Relaxed surfaces of SBa3Pd2 (Cmmm)

Miller indices refer to the conventional cell with roughly a = 4.5 Å, b = 18.7 Å, c = 4.3 Å. A slab's termination, or an adsorbate's site, needn't be the most stable one. Unless it was free, the lattice is the bulk crystal's, which may come from another functional.

A (010) slab (6 Ba, 4 Pd and 2 S atoms), relaxed in PBEsol with the first 4 atoms held:
12
Lattice="4.3606 0 0 0 4.4855 0 0 0 31.5168" pbc="T T F"
Pd 2.18 0 13.48
Ba 0 2.243 14.21
Ba 2.18 0 17.306
S 0 2.243 17.306
S 0 0 7.935
Ba 2.18 2.243 8.058
Ba 0 0 11.002
Pd 2.18 2.243 11.725
Ba 0 2.243 20.417
Pd 2.18 0 21.226
Pd 2.18 2.243 22.823
Ba 0 0 23.728
